Relaxed surfaces of W3SO12 (P1)

Miller indices refer to the conventional cell with roughly a = 14.4 Å, b = 5.3 Å, c = 5.3 Å, alpha = 87.1°, beta = 94.5°, gamma = 94.5°. A slab's termination, or an adsorbate's site, needn't be the most stable one. Unless it was free, the lattice is the bulk crystal's, which may come from another functional.

A (100) slab (24 O, 2 S and 6 W atoms), relaxed in r2SCAN+rVV10 with the first 12 atoms held:
32
Lattice="5.3247 0 0 -0.2753 5.3505 0 0 0 29.8201" pbc="T T F"
O 0.21 2.331 11.725
O 4.032 0.738 13.07
O 1.724 3.978 13.108
O 0.042 2.476 14.557
W 4.351 0.796 14.922
O 2.71 2.197 14.907
W 1.508 3.456 14.923
O 0.177 5.141 14.93
O 2.838 4.901 15.285
O 4.466 1.341 16.736
O 1.191 3.465 16.772
O 2.785 4.968 18.126
O 0.063 2.465 7.357
S 0.594 2.008 8.579
O 1.617 1.022 8.667
O 1.03 3.248 9.435
O 4.689 1.478 9.455
O 2.723 4.996 10.792
W 4.339 0.795 11.199
O 0.078 5.003 11.222
O 2.871 2.318 11.253
W 1.543 3.474 11.302
W 4.326 0.838 18.541
O 2.739 2.262 18.601
W 1.494 3.501 18.637
O 0.14 5.141 18.574
O 0.042 2.478 19.027
O 3.822 0.582 20.404
O 1.867 4.175 20.384
O 1.533 1.086 21.046
S 2.563 0.119 21.212
O 2.715 5.021 22.477

A (100) slab (48 O, 4 S and 12 W atoms), relaxed in r2SCAN+rVV10 with the first 38 atoms held:
64
Lattice="5.3247 0 0 -0.2753 5.3505 0 0 0 44.1527" pbc="T T F"
O 0.042 2.476 14.557
W 4.351 0.796 14.922
O 2.71 2.197 14.907
W 1.508 3.456 14.923
O 0.177 5.141 14.93
O 2.838 4.901 15.285
O 4.466 1.341 16.736
O 1.191 3.465 16.772
O 2.785 4.968 18.126
W 4.33 0.81 18.528
O 2.764 2.28 18.583
W 1.501 3.475 18.629
O 0.118 5.107 18.557
O 0.07 2.45 18.979
O 3.816 0.573 20.391
O 1.872 4.172 20.37
O 1.503 1.1 20.825
S 2.512 0.156 21.117
O 4.514 3.275 21.703
O 2.548 5.176 22.45
S 4.893 2.959 23.022
O 0.568 1.993 23.28
O 3.598 2.509 23.801
O -0.068 4.263 23.776
O 1.92 0.654 25.174
W 3.25 1.792 25.541
O 4.584 0.672 25.561
O 1.776 3.336 25.599
W 0.455 4.473 25.65
O 4.45 3.35 26.058
O 2.948 1.758 27.403
O 0.639 4.997 27.441
O 4.282 3.495 28.889
O 1.626 3.216 29.24
O 4.692 0.81 29.262
W 3.267 1.815 29.254
W 0.423 4.476 29.255
O 2.028 0.57 29.618
O 0.033 2.493 7.348
S 0.557 2.04 8.574
O 1.578 1.053 8.67
O 4.648 1.518 9.45
O 0.991 3.282 9.428
O 2.768 4.954 10.781
W 4.321 0.819 11.194
O 2.763 2.263 11.249
O 0.125 5.106 11.216
W 1.504 3.493 11.297
O 0.1 2.435 11.721
O 4.016 0.728 13.062
O 1.734 3.987 13.101
O 3.391 2.372 31.078
O 0.091 4.471 31.115
O 2.067 0.552 32.464
O 4.727 0.832 32.906
W 3.274 1.826 32.874
O 1.636 3.213 32.928
W 0.426 4.484 32.974
O 4.278 3.5 33.373
O 2.766 1.577 34.735
O 0.819 5.16 34.716
O 0.476 2.067 35.388
S 1.511 1.105 35.545
O 1.948 0.654 36.807
